Relaxed structures from a DFT study of one Ti atom on free-standing pristine monolayer InSe

They can include metastable forms and reference structures, such as a clean host or a free molecule. Learned potentials proposed many of the starting structures, and made any amorphous part.

A slab (In32Se32Ti), relaxed in r2SCAN+rVV10:
65
Lattice="16.0297 0 0 -8.0149 13.8821 0 0 0 19" pbc="T T F"
Se -0.004 4.73 5.943
Se -3.927 11.524 5.943
Se 13.95 1.144 5.975
Se 1.985 1.153 6.034
Se 7.959 11.519 5.973
Se 11.977 4.622 6.124
Se -1.997 8.108 6.059
Se 2.012 8.105 6.098
Se 9.985 8.072 6.123
Se 0.004 11.582 6.097
Se 3.988 11.564 6.117
Se 9.945 1.168 6.172
Se 7.958 4.601 6.165
Se 5.977 8.039 6.173
Se 5.872 1.191 6.334
Se 3.961 4.5 6.334
In -0.066 2.386 7.166
In -5.988 12.642 7.165
In 12.019 2.288 7.347
In -1.995 5.789 7.313
In -4.005 9.27 7.312
In 7.985 9.276 7.347
In 6.029 12.742 7.29
In 1.94 5.801 7.398
In 9.968 5.762 7.413
In -0.001 9.261 7.359
In 3.985 9.254 7.406
In -2.027 12.672 7.397
In 1.986 12.717 7.406
In 7.95 2.315 7.492
In 5.974 5.738 7.493
In 3.795 2.198 7.708
In 0.218 2.451 9.922
In -5.792 12.855 9.921
In 12.041 2.347 10.149
In -1.996 5.804 10.096
In -3.993 9.262 10.095
In 8.046 9.267 10.149
In 6.017 12.735 10.085
In 1.977 5.822 10.187
In 9.965 5.761 10.201
In 0.015 9.27 10.153
In 4.014 9.267 10.189
In -1.991 12.694 10.186
In 2.012 12.735 10.189
In 7.929 2.308 10.273
In 5.957 5.723 10.273
In 3.457 2.003 10.602
Se 14.205 1.152 11.444
Se -0.044 4.639 11.396
Se 12.041 4.643 11.42
Se -2.006 8.104 11.391
Se 10.035 8.118 11.419
Se -4.026 11.536 11.394
Se 4.065 11.609 11.436
Se 8.092 11.736 11.447
Se 5.902 1.105 11.472
Se 10.056 1.173 11.456
Se 3.902 4.569 11.473
Se 2.007 8.134 11.469
Se 6.038 8.133 11.455
Se 0.027 11.564 11.469
Se 7.995 4.623 11.553
Ti 0.713 0.418 11.721
Se 2.328 1.347 13.057

A slab (In32Se32Ti, net moment 2 μB), relaxed in r2SCAN+rVV10:
65
Lattice="16.0297 0 0 -8.0149 13.8821 0 0 0 19" pbc="T T F"
Se 2.032 1.175 6.064
Se 13.995 1.175 6.067
Se -0.002 4.68 6.098
Se -3.964 11.543 6.098
Se 3.96 11.543 6.097
Se 8.014 11.535 6.067
Se 6.019 1.161 6.178
Se 10.007 1.161 6.177
Se 4.014 4.635 6.178
Se 8.013 4.628 6.182
Se 12.013 4.635 6.177
Se -2.004 8.099 6.152
Se 2 8.1 6.152
Se 6.007 8.088 6.176
Se 10.019 8.088 6.176
Se -0.001 11.567 6.152
In -0.001 2.33 7.282
In -5.999 12.719 7.282
In 5.995 12.718 7.282
In 3.994 2.308 7.421
In 12.031 2.308 7.423
In -2 5.791 7.423
In 1.996 5.791 7.423
In -4.001 9.257 7.423
In -0.002 9.255 7.427
In 3.998 9.257 7.423
In 8.013 9.267 7.422
In -2.002 12.717 7.423
In 2 12.717 7.423
In 8.014 2.319 7.461
In 6.014 5.782 7.46
In 10.013 5.782 7.46
In 0 2.379 10.078
In -5.956 12.696 10.078
In 5.954 12.694 10.077
In 4.049 2.339 10.235
In 11.976 2.339 10.235
In -2.004 5.795 10.216
In 2.001 5.795 10.216
In 8.013 9.201 10.234
In -4 9.252 10.216
In -0.002 9.255 10.219
In 3.997 9.252 10.216
In -1.997 12.719 10.216
In 1.995 12.719 10.216
In 8.014 2.321 10.251
In 6.015 5.781 10.251
In 10.012 5.781 10.251
Se 1.921 1.111 11.438
Se 14.106 1.111 11.433
Se 8.014 11.66 11.432
Se 6.01 1.144 11.518
Se 10.016 1.143 11.519
Se -0.002 4.613 11.481
Se 3.995 4.634 11.518
Se 8.014 4.628 11.54
Se 12.032 4.634 11.519
Se -2.004 8.099 11.503
Se 2.001 8.1 11.503
Se 5.998 8.104 11.519
Se 10.028 8.104 11.519
Se -4.022 11.577 11.481
Se -0.001 11.567 11.503
Se 4.02 11.577 11.482
Ti 8.011 13.879 12.936

A slab (In32Se32Ti), relaxed in r2SCAN+rVV10:
65
Lattice="16.0297 0 0 -8.0149 13.8821 0 0 0 19" pbc="T T F"
Se 2.195 1.045 6.42
Se 13.823 1.041 6.409
Se -0.002 4.85 6.42
Se 8.012 4.635 6.824
Se 6.016 8.093 6.824
Se 10.01 8.094 6.824
Se -0.004 11.568 6.814
Se 5.999 1.165 6.915
Se 10.022 1.164 6.91
Se 3.978 4.612 6.922
Se 12.047 4.613 6.918
Se -2.009 8.086 6.915
Se 2.004 8.085 6.915
Se -4.021 11.572 6.915
Se 4.014 11.569 6.91
Se 8.014 11.599 6.918
In -0.01 2.308 7.188
In 3.883 2.246 8.092
In 12.139 2.245 8.083
In 8.012 2.347 8.141
In -1.887 5.713 8.09
In 1.882 5.712 8.092
In 6.022 5.792 8.125
In 10.003 5.792 8.123
In -4.039 9.238 8.142
In 4.034 9.237 8.141
In 8.013 9.24 8.123
In -0.002 9.287 8.145
In -1.979 12.709 8.145
In 1.973 12.709 8.141
In -6.015 12.865 8.09
In 6.009 12.863 8.083
In 0.006 2.317 9.883
In 3.887 2.248 10.927
In 8.014 2.342 10.908
In 12.139 2.251 10.918
In -1.889 5.716 10.925
In 1.887 5.715 10.927
In 6.024 5.793 10.909
In 10.003 5.793 10.907
In -4.033 9.241 10.909
In 4.031 9.242 10.908
In 8.014 9.238 10.907
In -0.001 9.284 10.927
In -1.98 12.712 10.927
In 1.978 12.712 10.923
In -6.014 12.862 10.926
In 6.013 12.859 10.918
Se 6.001 1.175 12.139
Se 10.031 1.175 12.135
Se 3.977 4.611 12.103
Se 12.051 4.61 12.099
Se -2.015 8.081 12.139
Se 2.014 8.082 12.139
Se -4.029 11.569 12.139
Se 4.028 11.571 12.135
Se 8.012 11.604 12.099
Se 8.014 4.639 12.21
Se 6.02 8.093 12.21
Se 10.007 8.093 12.21
Se 0 11.57 12.25
Ti 0.008 2.322 12.44
Se 2.207 1.039 12.591
Se 13.834 1.047 12.571
Se -0.001 4.865 12.588

A slab (In32Se32Ti, net moment 2 μB), relaxed in r2SCAN+rVV10:
65
Lattice="16.0297 0 0 -8.0149 13.8821 0 0 0 19" pbc="T T F"
Se 2.003 1.088 6.073
Se 6.057 1.096 6.097
Se 13.983 1.098 6.101
Se -0.031 4.611 6.07
Se 4.037 4.611 6.061
Se 2.003 8.119 6.094
Se 10.019 1.121 6.153
Se 8.025 4.596 6.177
Se 12.013 4.596 6.178
Se -2.013 8.069 6.178
Se 6.018 8.071 6.177
Se 10.018 8.065 6.183
Se -4.009 11.525 6.178
Se -0.001 11.535 6.154
Se 4.007 11.537 6.153
Se 8.013 11.525 6.179
In -0.013 2.273 7.288
In 4.023 2.275 7.282
In 2.006 5.769 7.278
In 8.017 2.27 7.423
In 12.02 2.271 7.424
In -1.994 5.743 7.425
In 5.999 5.743 7.421
In 0.005 9.225 7.423
In 4 9.228 7.424
In -6.012 12.703 7.427
In -1.998 12.694 7.424
In 2.003 12.691 7.426
In 6.003 12.694 7.425
In 10.018 5.755 7.46
In -4.012 9.219 7.461
In 8.019 9.218 7.461
In -0.057 2.246 10.084
In 4.064 2.248 10.078
In 2.004 5.816 10.075
In 8.023 2.272 10.216
In 12.013 2.271 10.217
In -2.054 5.772 10.237
In 6.046 5.769 10.236
In 0.001 9.227 10.216
In 4.004 9.23 10.216
In -6.017 12.629 10.24
In -1.998 12.688 10.216
In 2.001 12.689 10.217
In 6.001 12.687 10.218
In 10.016 5.756 10.251
In -4.012 9.216 10.252
In 8.017 9.214 10.252
Se 2.005 1.208 11.433
Se 0.08 4.549 11.434
Se 3.917 4.542 11.439
Se 5.997 1.131 11.483
Se 10.017 1.119 11.502
Se 14.038 1.13 11.486
Se 8.012 4.579 11.517
Se 12.017 4.577 11.521
Se 2.003 8.047 11.483
Se -1.994 8.068 11.519
Se 5.997 8.066 11.518
Se 10.018 8.063 11.54
Se -3.996 11.538 11.522
Se -0.002 11.533 11.5
Se 4.004 11.535 11.502
Se 7.997 11.535 11.524
Ti 1.99 3.422 12.939

A slab (In32Se32Ti), relaxed in r2SCAN+rVV10:
65
Lattice="16.0297 0 0 -8.0149 13.8821 0 0 0 19" pbc="T T F"
Se 13.926 1.288 6.512
Se 8.077 11.418 6.511
Se 2.036 1.177 6.717
Se 9.988 1.134 6.924
Se 6.017 1.152 6.889
Se 4.005 4.637 6.888
Se 8.003 4.622 6.897
Se 12.006 4.656 6.889
Se -1.979 8.115 6.902
Se 5.975 8.085 6.924
Se 10.034 8.072 6.89
Se 0.006 4.58 6.984
Se 2.025 8.14 6.951
Se -4.048 11.6 6.985
Se 0.046 11.569 6.951
Se 4.161 11.659 7.053
In -0.087 2.082 8.029
In -6.259 12.769 8.03
In 6.396 12.948 8.008
In 3.972 2.295 8.105
In 12.07 2.289 8.064
In 8.016 9.311 8.064
In 8.001 2.318 8.186
In -2.01 5.788 8.155
In 2.012 5.792 8.168
In 6.007 5.773 8.186
In 10.003 5.777 8.179
In -4.009 9.25 8.156
In 0.004 9.258 8.218
In 4.038 9.314 8.226
In -1.995 12.73 8.169
In 2.069 12.724 8.226
Ti 7.852 13.788 10.352
In 3.966 2.291 10.894
In 12.06 2.278 10.868
In -0.058 2.632 10.897
In -2.061 5.833 10.939
In 2.039 5.825 10.948
In -3.994 9.182 10.94
In 8.002 9.307 10.869
In -5.764 12.517 10.899
In -1.951 12.737 10.949
In 7.999 2.321 10.972
In 6.009 5.768 10.971
In 9.989 5.768 10.961
In -0.02 9.244 11.011
In 3.951 9.212 11.017
In 5.561 12.466 10.981
In 1.938 12.7 11.017
Se 1.887 1.091 12.048
Se 14.088 1.139 12.137
Se 8.029 11.632 12.138
Se 5.964 1.164 12.223
Se 10.042 1.175 12.207
Se 3.989 4.585 12.223
Se 12.013 4.586 12.192
Se 6.037 8.111 12.207
Se 9.977 8.112 12.192
Se 8.001 4.621 12.269
Se -0.011 4.772 12.273
Se -2.026 8.086 12.294
Se 1.97 8.068 12.308
Se -3.888 11.488 12.274
Se -0.043 11.556 12.308
Se 3.754 11.423 12.489

A slab (In32Se32Ti), relaxed in r2SCAN+rVV10:
65
Lattice="16.0297 0 0 -8.0149 13.8821 0 0 0 19" pbc="T T F"
Se 2.343 1.079 6.342
Se 7.993 11.434 6.846
Se 6.18 1.129 6.857
Se 0.04 4.765 6.873
Se 10.123 1.136 7.014
Se 8.085 4.592 6.996
Se 4.017 4.665 6.969
Se 10.056 8.018 6.994
Se 2.011 8.139 6.986
Se 6.04 8.071 7.005
Se 0.032 11.555 6.992
Se 4.023 11.561 7.048
Se 12.124 4.563 7.1
Se -1.993 8.08 7.051
Se -4.09 11.589 7.085
Se 14.252 1.108 7.646
In 4.075 2.212 7.995
In 0.687 2.457 7.997
In -6.198 12.963 8.035
In 6.058 5.74 8.246
In -1.995 12.741 8.197
In 8.09 2.273 8.265
In 10.078 5.728 8.309
In 2.014 5.834 8.26
In -4.019 9.242 8.274
In 4.029 9.218 8.272
In 8.074 9.204 8.264
In 0.005 9.262 8.295
In 6.101 12.454 8.347
In 2.008 12.728 8.309
In 12.026 2.293 8.437
In -1.921 5.755 8.369
Ti -0.253 0.709 9.931
In 3.833 2.247 10.796
In -0.407 3.197 10.927
In 5.997 5.708 11.02
In 3.99 9.214 11.05
In -4.098 9.284 11.041
In -6.283 12.7 10.983
In -2.05 12.783 10.968
In 7.965 2.277 11.058
In 10.049 5.701 11.098
In 1.966 5.882 11.07
In 8.019 9.139 11.069
In -0.029 9.314 11.084
In 1.961 12.738 11.099
In 11.976 2.232 11.191
In -2.046 5.977 11.184
In 6.018 12.412 11.202
Se 1.634 1.313 11.927
Se -4.17 11.694 12.141
Se 14.087 0.97 12.159
Se 5.846 1.2 12.222
Se 3.939 4.527 12.173
Se 7.997 4.585 12.337
Se 5.978 8.012 12.31
Se -0.092 11.63 12.336
Se 9.924 1.128 12.436
Se 12.072 4.598 12.411
Se 10.025 8.02 12.361
Se 1.989 8.168 12.366
Se -2.083 8.293 12.413
Se 3.914 11.485 12.394
Se 8.026 11.341 12.515
Se 0.002 5.075 12.658

A slab (In32Se32Ti), relaxed in r2SCAN+rVV10:
65
Lattice="16.0297 0 0 -8.0149 13.8821 0 0 0 19" pbc="T T F"
Se -3.89 11.417 6.587
Se 7.895 11.418 6.588
Se 6.014 1.145 6.824
Se 14.02 1.145 6.823
Se 10.016 1.164 6.798
Se 8.003 4.613 6.833
Se 12.031 4.613 6.833
Se -0.017 4.735 6.772
Se 4.021 4.733 6.773
Se -1.998 8.106 6.814
Se 2.002 8.136 6.832
Se 6.001 8.106 6.814
Se 10.016 8.078 6.874
Se -0.026 11.606 6.877
Se 4.031 11.607 6.877
Se 2.001 1.376 7.028
In -6.011 12.392 7.847
In 8.027 2.295 8.103
In 12.006 2.295 8.103
In -0.166 2.491 8.099
In 4.17 2.489 8.1
In 10.017 5.748 8.108
In -2.018 5.82 8.104
In 2.002 5.82 8.097
In 6.022 5.82 8.104
In -3.983 9.255 8.094
In -0.01 9.276 8.107
In 4.014 9.277 8.107
In 7.986 9.255 8.093
In -2.129 12.695 8.095
In 6.134 12.695 8.095
In 2.003 12.752 8.112
Ti 2.001 0.638 9.504
In 8.028 2.295 10.893
In 12.006 2.295 10.893
In -0.167 2.492 10.894
In 4.171 2.493 10.895
In 10.017 5.748 10.885
In -2.018 5.821 10.888
In 2.002 5.821 10.896
In 6.023 5.821 10.888
In -3.983 9.255 10.9
In -0.01 9.277 10.89
In 4.014 9.277 10.89
In 7.987 9.256 10.9
In -2.13 12.695 10.903
In 6.136 12.695 10.904
In 2.002 12.752 10.886
In -6.013 12.395 11.161
Se 2.002 1.387 11.973
Se 10.017 8.077 12.119
Se -0.026 11.606 12.122
Se 4.032 11.607 12.121
Se 6.014 1.146 12.172
Se 14.021 1.147 12.173
Se 10.017 1.165 12.199
Se 8.003 4.614 12.16
Se 12.032 4.614 12.16
Se -0.018 4.737 12.22
Se 4.023 4.737 12.221
Se -1.999 8.106 12.18
Se 2.002 8.136 12.164
Se 6.003 8.106 12.18
Se -3.889 11.414 12.412
Se 7.894 11.414 12.413

A slab (In32Se32Ti), relaxed in r2SCAN+rVV10:
65
Lattice="16.0297 0 0 -8.0149 13.8821 0 0 0 19" pbc="T T F"
Se 14.045 1.147 6.694
Se 2.073 1.145 6.783
Se 6.03 1.145 6.827
Se 9.988 1.145 6.783
Se 4.03 4.618 6.831
Se 8.03 4.618 6.833
Se 0.044 4.659 6.783
Se 12.016 4.659 6.783
Se -1.985 8.071 6.85
Se 2.023 8.086 6.828
Se 6.03 8.081 6.833
Se 10.037 8.086 6.828
Se 4 11.514 6.781
Se 8.058 11.514 6.782
Se -4.002 11.564 6.849
Se 0.031 11.564 6.85
In 0.077 2.335 8.007
In 11.985 2.334 8.008
In 6.028 12.649 8.006
In 4.039 2.304 8.106
In 8.021 2.304 8.107
In -1.985 5.73 8.108
In 2.031 5.782 8.107
In 6.03 5.772 8.109
In 10.03 5.782 8.107
In -3.988 9.244 8.109
In 0.018 9.243 8.109
In 4.022 9.232 8.106
In 8.038 9.232 8.107
In -6.03 12.734 8.107
In -1.986 12.713 8.108
In 2.058 12.734 8.107
Ti 14.048 1.146 9.5
In 4.039 2.303 10.894
In 8.021 2.304 10.894
In -1.984 5.731 10.893
In 2.031 5.782 10.894
In 6.03 5.772 10.892
In 10.03 5.782 10.894
In -3.988 9.243 10.892
In 0.019 9.243 10.893
In 4.022 9.231 10.894
In 8.039 9.231 10.894
In -6.03 12.734 10.893
In -1.985 12.712 10.892
In 2.059 12.734 10.892
In 0.077 2.334 10.994
In 11.985 2.334 10.992
In 6.032 12.649 10.994
Se 2.073 1.145 12.218
Se 6.03 1.145 12.173
Se 9.988 1.145 12.216
Se 4.03 4.617 12.168
Se 8.03 4.617 12.169
Se 0.044 4.658 12.218
Se 12.017 4.658 12.217
Se -1.985 8.071 12.152
Se 2.023 8.086 12.173
Se 6.03 8.081 12.168
Se 10.038 8.086 12.174
Se 4.002 11.514 12.217
Se 8.059 11.512 12.22
Se -4.002 11.564 12.151
Se 0.032 11.564 12.151
Se 14.044 1.147 12.306

A slab (In32Se32Ti, net moment 2 μB), relaxed in r2SCAN+rVV10:
65
Lattice="16.0297 0 0 -8.0149 13.8821 0 0 0 19" pbc="T T F"
Se 0.006 4.731 5.941
Se -3.916 11.524 5.941
Se 13.959 1.145 5.974
Se 1.997 1.154 6.033
Se 7.97 11.519 5.974
Se 11.987 4.622 6.123
Se -1.987 8.109 6.057
Se 2.023 8.105 6.095
Se 9.995 8.072 6.123
Se 0.015 11.584 6.095
Se 3.998 11.565 6.116
Se 9.956 1.168 6.172
Se 7.967 4.601 6.166
Se 5.988 8.04 6.173
Se 5.881 1.192 6.335
Se 3.972 4.499 6.335
In -0.055 2.387 7.163
In -5.976 12.643 7.163
In 12.03 2.288 7.348
In -1.985 5.79 7.311
In -3.994 9.271 7.311
In 7.995 9.276 7.347
In 6.04 12.743 7.289
In 1.95 5.801 7.396
In 9.978 5.762 7.413
In 0.01 9.262 7.356
In 3.996 9.255 7.404
In -2.017 12.673 7.395
In 1.997 12.718 7.404
In 7.96 2.315 7.493
In 5.984 5.738 7.493
In 3.805 2.198 7.712
In 0.229 2.454 9.919
In -5.776 12.855 9.918
In 12.052 2.347 10.15
In -1.986 5.804 10.094
In -3.982 9.262 10.094
In 0.026 9.271 10.15
In 8.058 9.266 10.15
In 6.028 12.737 10.084
In 1.987 5.823 10.186
In 9.975 5.76 10.202
In 4.025 9.268 10.188
In -1.98 12.694 10.185
In 2.023 12.736 10.188
In 7.939 2.308 10.274
In 5.967 5.723 10.274
In 3.469 2.004 10.605
Se 14.218 1.153 11.443
Se -0.034 4.641 11.395
Se 12.052 4.644 11.42
Se -1.995 8.104 11.389
Se 10.046 8.118 11.42
Se -4.014 11.535 11.395
Se 4.076 11.61 11.435
Se 8.106 11.738 11.443
Se 5.913 1.104 11.474
Se 10.068 1.173 11.456
Se 3.911 4.57 11.475
Se 2.018 8.136 11.467
Se 6.049 8.134 11.456
Se 0.039 11.564 11.467
Se 8.006 4.623 11.554
Ti 0.725 0.42 11.717
Se 2.336 1.349 13.059

A slab (In32Se32Ti, net moment 4 μB), relaxed in r2SCAN+rVV10:
65
Lattice="16.0297 0 0 -8.0149 13.8821 0 0 0 19" pbc="T T F"
Se 13.927 1.291 6.522
Se 8.075 11.425 6.522
Se 2.044 1.187 6.711
Se 9.989 1.143 6.928
Se 6.02 1.158 6.897
Se 4.007 4.645 6.897
Se 8.006 4.629 6.904
Se 12.009 4.663 6.898
Se -1.979 8.119 6.914
Se 5.978 8.09 6.927
Se 10.037 8.078 6.897
Se 0.007 4.577 6.996
Se 2.024 8.143 6.956
Se -4.054 11.611 6.997
Se 0.043 11.574 6.956
Se 4.161 11.664 7.061
In -0.078 2.073 8.041
In -6.265 12.789 8.041
In 6.399 12.956 8.013
In 3.973 2.301 8.11
In 12.071 2.296 8.072
In 8.018 9.316 8.071
In 8.004 2.325 8.193
In -2.006 5.791 8.165
In 2.011 5.796 8.176
In 6.009 5.779 8.193
In 10.006 5.784 8.188
In -4.009 9.26 8.165
In 0.006 9.265 8.225
In 4.038 9.317 8.228
In -1.996 12.736 8.177
In 2.067 12.731 8.228
Ti 7.871 13.805 10.358
In 3.968 2.297 10.899
In 12.062 2.285 10.876
In -0.052 2.646 10.91
In -2.058 5.84 10.949
In -3.992 9.19 10.949
In 8.004 9.313 10.876
In -5.755 12.524 10.91
In 8.002 2.329 10.979
In 2.04 5.833 10.957
In 6.012 5.775 10.978
In 9.992 5.776 10.97
In 3.956 9.218 11.018
In -0.016 9.252 11.018
In 5.575 12.48 10.972
In -1.949 12.743 10.957
In 1.941 12.71 11.018
Se 1.892 1.099 12.062
Se 14.091 1.14 12.14
Se 8.028 11.643 12.14
Se 5.967 1.172 12.229
Se 10.045 1.181 12.214
Se 3.992 4.592 12.229
Se 12.016 4.592 12.201
Se 6.039 8.119 12.214
Se 9.978 8.12 12.201
Se 8.004 4.628 12.277
Se -0.008 4.784 12.288
Se -2.022 8.094 12.302
Se 1.976 8.079 12.314
Se -3.881 11.493 12.289
Se -0.036 11.564 12.315
Se 3.769 11.437 12.478

A slab (In32Se32Ti), relaxed in r2SCAN+rVV10:
65
Lattice="16.0297 0 0 -8.0149 13.8821 0 0 0 19" pbc="T T F"
Se 2.228 1.117 6.579
Se 0.097 4.789 6.597
Se 6.037 1.138 6.812
Se 9.945 1.11 6.775
Se 8.059 4.618 6.835
Se 12.057 4.632 6.827
Se 2.018 8.091 6.815
Se 6.044 8.107 6.834
Se 10.039 8.087 6.799
Se -0.005 11.541 6.835
Se 3.95 11.494 6.774
Se 8.054 11.562 6.821
Se 4.05 4.631 6.873
Se -1.997 8.046 6.881
Se -4.023 11.56 6.876
Se 13.855 1.041 7.028
In 0.324 2.457 7.845
In 4.048 2.282 8.091
In 8.004 2.299 8.106
In 11.811 2.363 8.104
In -1.889 5.681 8.103
In 2.016 5.798 8.097
In 6.068 5.795 8.107
In 10.054 5.799 8.105
In -4.004 9.232 8.114
In 0.012 9.228 8.11
In 4.008 9.218 8.104
In 8.064 9.245 8.103
In 5.968 12.488 8.1
In -2 12.715 8.107
In 2 12.701 8.098
In -6.019 12.838 8.09
Ti 14.501 1.409 9.5
In 4.042 2.285 10.897
In 8.002 2.3 10.89
In 11.814 2.361 10.899
In -1.89 5.69 10.911
In 2.015 5.803 10.903
In 6.068 5.796 10.884
In 10.054 5.799 10.895
In -4.007 9.238 10.888
In 0.011 9.232 10.892
In 4.008 9.22 10.888
In 8.064 9.246 10.893
In 5.964 12.484 10.895
In -2.003 12.717 10.889
In 1.999 12.703 10.898
In -6.026 12.845 10.898
In 0.301 2.491 11.157
Se 13.858 1.034 11.974
Se 4.051 4.631 12.119
Se -2 8.057 12.126
Se -4.031 11.57 12.119
Se 6.029 1.143 12.179
Se 9.942 1.112 12.223
Se 8.057 4.619 12.161
Se 12.055 4.629 12.178
Se 2.02 8.096 12.183
Se 6.043 8.108 12.159
Se 10.037 8.088 12.2
Se -0.008 11.546 12.164
Se 3.947 11.493 12.223
Se 8.052 11.565 12.173
Se 2.21 1.13 12.4
Se 0.1 4.812 12.421
